Relaxed structures: Fm-3m Cu(100) on I4/mmm Ca4Sb2O(001)

13 cells of Cu(100) on 4 of Ca4Sb2O(001), with [05-1] along [010]; the film is strained by +2.8% and +2.8% in the plane and −4.2% along its normal. The learned potential PET-MAD placed the film on the substrate, for up to three pairs of terminations. DFT then relaxed up to 6 Å on each side of the interface, with the rest of the substrate held and the rest of the film rigid, and the same atoms of each slab alone.

The interface (Ca48Cu91O12Sb24), relaxed in r2SCAN+rVV10:
175
Lattice="9.358 0 0 0 9.358 0 0 0 48" pbc="T T F"
Ca 0 0 7.141
Ca 4.679 0 7.141
Ca 0 4.679 7.141
Ca 4.679 4.679 7.141
Sb 2.336 2.341 7.377
Sb 7.015 2.341 7.377
Sb 2.336 7.02 7.377
Sb 7.015 7.02 7.377
O 0 4.677 9.61
O 4.679 4.677 9.61
O 0 9.356 9.61
O 4.679 9.356 9.61
Ca 0.001 2.338 9.667
Ca 4.68 2.338 9.667
Ca 2.338 4.676 9.666
Ca 7.017 4.676 9.666
Ca 0.001 7.017 9.667
Ca 4.68 7.017 9.667
Ca 2.338 9.355 9.666
Ca 7.017 9.355 9.666
Sb 2.339 2.339 11.934
Sb 7.019 2.339 11.934
Sb 2.339 7.019 11.934
Sb 7.019 7.019 11.934
Ca 0 0 12.356
Ca 4.679 0 12.356
Ca 0 4.679 12.356
Ca 4.679 4.679 12.356
Ca 2.339 2.339 15.11
Ca 7.019 2.339 15.11
Ca 2.339 7.019 15.11
Ca 7.019 7.019 15.11
Sb 0 0 15.532
Sb 4.679 0 15.532
Sb 0 4.679 15.532
Sb 4.679 4.679 15.532
Ca 2.339 0 17.796
Ca 7.019 0 17.796
Ca 0 2.339 17.796
O 2.339 2.339 17.796
Ca 4.679 2.339 17.796
O 7.019 2.339 17.796
Ca 2.339 4.679 17.796
Ca 7.019 4.679 17.796
Ca 0 7.019 17.796
O 2.339 7.019 17.796
Ca 4.679 7.019 17.796
O 7.019 7.019 17.796
Sb 0 0 20.06
Sb 4.679 0 20.06
Sb 0 4.679 20.06
Sb 4.679 4.679 20.06
Ca 2.339 2.339 20.482
Ca 7.019 2.339 20.482
Ca 2.339 7.019 20.482
Ca 7.019 7.019 20.482
Ca 0 0 23.236
Ca 4.679 0 23.236
Ca 0 4.679 23.236
Ca 4.679 4.679 23.236
Sb 2.339 2.339 23.658
Sb 7.019 2.339 23.658
Sb 2.339 7.019 23.658
Sb 7.019 7.019 23.658
Ca 2.336 -0.001 25.902
Ca 0.009 2.336 25.87
Ca 4.677 2.349 25.87
O 0.023 4.685 25.857
Ca 2.35 4.684 25.905
O 4.679 4.701 25.859
Ca 7.029 4.686 25.868
Ca 0.006 7.012 25.902
Ca 4.68 7.028 25.904
O 0.009 9.34 25.86
O 4.662 9.356 25.86
Ca 7.016 9.354 25.872
Sb 7.024 2.339 28.051
Sb 2.346 2.345 28.213
Sb 7.027 7.03 28.212
Ca 9.322 0.022 28.447
Ca 4.699 0.053 28.446
Sb 2.352 7.023 28.383
Ca 9.335 4.635 28.455
Ca 4.739 4.66 28.452
Cu 3.512 1.724 30.724
Cu 7.101 2.408 30.703
Cu 1.312 3.075 30.732
Cu 2.771 5.279 30.734
Cu 6.415 5.96 30.722
Cu 0.619 6.713 30.717
Cu 4.213 7.423 30.735
Cu 7.765 8.161 30.737
Cu 2.061 8.868 30.716
Cu 5.668 0.259 30.973
Cu 9.238 0.961 30.983
Cu 4.952 3.83 31
Cu 8.535 4.543 31.01
Cu 0.27 8.469 32.45
Cu 3.815 9.226 32.445
Cu 7.451 0.589 32.536
Cu 1.735 1.304 32.493
Cu 5.29 2.036 32.539
Cu 8.903 2.746 32.542
Cu 3.095 3.481 32.495
Cu 6.74 4.201 32.545
Cu 1.026 4.93 32.467
Cu 4.566 5.68 32.464
Cu 8.182 6.397 32.498
Cu 2.416 7.078 32.49
Cu 6.006 7.758 32.492
Cu 5.638 0.219 34.195
Cu 9.273 0.934 34.195
Cu 3.497 1.671 34.195
Cu 7.096 2.394 34.203
Cu 1.338 3.117 34.196
Cu 4.918 3.852 34.196
Cu 8.555 4.572 34.196
Cu 2.785 5.283 34.194
Cu 6.373 5.998 34.196
Cu 0.624 6.712 34.192
Cu 4.21 7.445 34.191
Cu 7.819 8.157 34.196
Cu 2.053 8.869 34.19
Cu 7.456 0.597 35.891
Cu 1.698 1.316 35.891
Cu 5.297 2.036 35.891
Cu 8.896 2.756 35.891
Cu 3.137 3.476 35.891
Cu 6.737 4.196 35.891
Cu 0.978 4.915 35.891
Cu 4.577 5.635 35.891
Cu 8.176 6.355 35.891
Cu 2.418 7.075 35.891
Cu 6.017 7.795 35.891
Cu 0.258 8.515 35.891
Cu 3.857 9.235 35.891
Cu 5.656 0.236 37.567
Cu 9.255 0.956 37.567
Cu 3.496 1.676 37.567
Cu 7.095 2.396 37.567
Cu 1.337 3.116 37.567
Cu 4.936 3.836 37.567
Cu 8.535 4.556 37.567
Cu 2.776 5.275 37.567
Cu 6.376 5.995 37.567
Cu 0.617 6.715 37.567
Cu 4.216 7.435 37.567
Cu 7.815 8.155 37.567
Cu 2.057 8.875 37.567
Cu 7.454 0.595 39.278
Cu 1.695 1.315 39.278
Cu 5.294 2.035 39.278
Cu 8.893 2.755 39.278
Cu 3.135 3.474 39.278
Cu 6.734 4.194 39.278
Cu 0.975 4.914 39.278
Cu 4.574 5.634 39.278
Cu 8.174 6.354 39.278
Cu 2.415 7.074 39.278
Cu 6.014 7.793 39.278
Cu 0.255 8.513 39.278
Cu 3.854 9.233 39.278
Cu 5.654 0.235 40.923
Cu 9.253 0.954 40.923
Cu 3.494 1.674 40.923
Cu 7.094 2.394 40.923
Cu 1.335 3.114 40.923
Cu 4.934 3.834 40.923
Cu 8.533 4.554 40.923
Cu 2.775 5.274 40.923
Cu 6.374 5.993 40.923
Cu 0.615 6.713 40.923
Cu 4.214 7.433 40.923
Cu 7.813 8.153 40.923
Cu 2.055 8.873 40.923

The strained slab of Fm-3m Cu(100) alone (Cu91), relaxed in r2SCAN+rVV10:
91
Lattice="9.358 0 0 0 9.358 0 0 0 24" pbc="T T F"
Cu 5.663 0.241 6.926
Cu 9.261 0.96 6.927
Cu 3.504 1.68 6.926
Cu 7.103 2.399 6.926
Cu 1.344 3.119 6.926
Cu 4.943 3.84 6.926
Cu 8.542 4.56 6.926
Cu 2.784 5.279 6.926
Cu 6.383 6 6.926
Cu 0.624 6.719 6.926
Cu 4.223 7.439 6.926
Cu 7.823 8.16 6.926
Cu 2.063 8.879 6.926
Cu 7.462 0.6 8.587
Cu 1.704 1.32 8.586
Cu 5.303 2.04 8.586
Cu 8.902 2.761 8.586
Cu 3.144 3.48 8.586
Cu 6.743 4.2 8.585
Cu 0.984 4.92 8.585
Cu 4.583 5.64 8.586
Cu 8.182 6.36 8.585
Cu 2.424 7.079 8.585
Cu 6.023 7.799 8.586
Cu 0.264 8.518 8.587
Cu 3.863 9.238 8.586
Cu 5.663 0.241 10.296
Cu 9.263 0.961 10.295
Cu 3.504 1.68 10.295
Cu 7.103 2.401 10.296
Cu 1.344 3.12 10.295
Cu 4.944 3.84 10.295
Cu 8.543 4.56 10.295
Cu 2.784 5.279 10.295
Cu 6.383 5.999 10.295
Cu 0.625 6.719 10.296
Cu 4.224 7.439 10.296
Cu 7.823 8.159 10.296
Cu 2.064 8.879 10.295
Cu 7.463 0.601 12.002
Cu 1.705 1.32 12.002
Cu 5.304 2.04 12.002
Cu 8.903 2.76 12.002
Cu 3.144 3.48 12.002
Cu 6.744 4.2 12.002
Cu 0.985 4.92 12.002
Cu 4.584 5.639 12.002
Cu 8.183 6.359 12.002
Cu 2.425 7.079 12.002
Cu 6.024 7.799 12.002
Cu 0.265 8.519 12.002
Cu 3.864 9.239 12.002
Cu 5.663 0.241 13.678
Cu 9.262 0.961 13.678
Cu 3.503 1.68 13.678
Cu 7.102 2.4 13.678
Cu 1.344 3.12 13.678
Cu 4.943 3.84 13.678
Cu 8.542 4.56 13.678
Cu 2.783 5.279 13.678
Cu 6.383 5.999 13.678
Cu 0.624 6.719 13.678
Cu 4.223 7.439 13.678
Cu 7.822 8.159 13.678
Cu 2.063 8.879 13.678
Cu 7.461 0.599 15.389
Cu 1.702 1.319 15.389
Cu 5.301 2.039 15.389
Cu 8.9 2.759 15.389
Cu 3.142 3.479 15.389
Cu 6.741 4.198 15.389
Cu 0.982 4.918 15.389
Cu 4.581 5.638 15.389
Cu 8.18 6.358 15.389
Cu 2.422 7.078 15.389
Cu 6.021 7.798 15.389
Cu 0.262 8.518 15.389
Cu 3.861 9.237 15.389
Cu 5.661 0.239 17.034
Cu 9.26 0.959 17.034
Cu 3.501 1.678 17.034
Cu 7.101 2.398 17.034
Cu 1.342 3.118 17.034
Cu 4.941 3.838 17.034
Cu 8.54 4.558 17.034
Cu 2.781 5.278 17.034
Cu 6.381 5.997 17.034
Cu 0.622 6.717 17.034
Cu 4.221 7.437 17.034
Cu 7.82 8.157 17.034
Cu 2.062 8.877 17.034
